Relaxed surfaces of Ga3BN4 (Cm)

Miller indices refer to the conventional cell with roughly a = 11.2 Å, b = 3.1 Å, c = 5.3 Å, beta = 117.0°. A slab's termination, or an adsorbate's site, needn't be the most stable one. Unless it was free, the lattice is the bulk crystal's, which may come from another functional.

A (010) slab with CO added as an adsorbate (B12CGa36N48O), relaxed in HSE06+D4 with the first 48 atoms held:
98
Lattice="-10.5283 0 0 5.0494 -9.9097 0 0 0 21.5524" pbc="T T F"
N -3.566 -9.431 5.471
N 1.698 -9.431 5.471
N -3.677 -4.083 5.803
N 1.588 -4.083 5.803
N -5.084 -1.987 5.83
N 0.18 -1.987 5.83
Ga -10.321 -0.155 5.799
Ga -5.057 -0.155 5.799
Ga -3.72 -7.675 5.911
Ga 1.545 -7.675 5.911
Ga -5.224 -5.112 5.86
Ga 0.04 -5.112 5.86
N -5.421 -6.936 6.071
N -0.157 -6.936 6.071
B -9.129 -2.704 6.197
B -3.865 -2.704 6.197
Ga -7.886 -0.135 7.145
Ga -2.622 -0.135 7.145
N -1.066 -9.172 7.153
N 4.198 -9.172 7.153
N -2.532 -6.933 7.205
N 2.732 -6.933 7.205
Ga -2.735 -4.983 7.193
Ga 2.529 -4.983 7.193
N -6.248 -4.409 7.237
N -0.984 -4.409 7.237
Ga -6.239 -2.551 7.228
Ga -0.975 -2.551 7.228
B -6.292 -7.507 7.252
B -1.028 -7.507 7.252
N -8.162 -2.1 7.334
N -2.898 -2.1 7.334
N -3.69 -9.4 8.765
N 1.574 -9.4 8.765
Ga -3.642 -7.53 8.765
Ga 1.622 -7.53 8.765
N -5.58 -7.067 8.765
N -0.316 -7.067 8.765
Ga -5.382 -5.133 8.765
Ga -0.118 -5.133 8.765
N -3.647 -4.216 8.765
N 1.617 -4.216 8.765
B -8.927 -2.627 8.765
B -3.663 -2.627 8.765
N -5.116 -1.974 8.765
N 0.149 -1.974 8.765
Ga -5.264 -0.003 8.765
Ga 0 -0.003 8.765
N -1.109 -9.161 10.241
N 4.139 -9.162 10.241
B -6.375 -7.534 10.171
B -1.112 -7.544 10.167
N -2.584 -6.918 10.201
N 2.668 -6.901 10.204
Ga -2.703 -4.974 10.24
Ga -6.183 -2.573 10.228
Ga -0.877 -2.57 10.235
N -8.125 -2.126 10.187
N -2.839 -2.13 10.213
Ga -7.997 -4.941 10.272
N -6.205 -4.442 10.298
N -0.909 -4.438 10.329
Ga -7.888 -0.183 10.255
Ga -2.633 -0.166 10.303
N -5.607 -7.019 11.605
N -0.339 -7.018 11.643
B -3.624 -2.616 11.607
Ga -3.689 -7.5 11.743
Ga 1.567 -7.486 11.718
N -5.053 -1.983 11.671
Ga -5.477 -9.886 11.813
N -3.713 -9.353 11.759
N 1.61 -9.349 11.849
N -3.603 -4.237 11.79
B -8.751 -2.541 11.754
N 0.216 -1.924 11.807
Ga -5.205 -0.015 11.789
Ga -5.351 -5.074 11.864
Ga -0.063 -5.065 11.917
N 1.691 -4.191 11.885
B -6.521 -7.588 12.739
B -1.309 -7.633 12.744
N -7.821 -1.965 12.87
N -2.812 -2.046 12.88
Ga -0.978 -2.633 13.048
N -1.131 -9.002 13.142
N -2.526 -6.905 13.111
N 2.739 -6.928 13.131
Ga -7.703 -0.145 13.105
N 4.219 -8.926 13.211
Ga -7.735 -5.067 13.201
Ga -2.547 -5.084 13.156
Ga -6.046 -2.634 13.192
Ga 2.509 -9.546 13.531
N -6.044 -4.451 13.522
N -0.89 -4.372 13.522
C -3.445 -1.393 13.867
O -4.599 -1.627 14.296
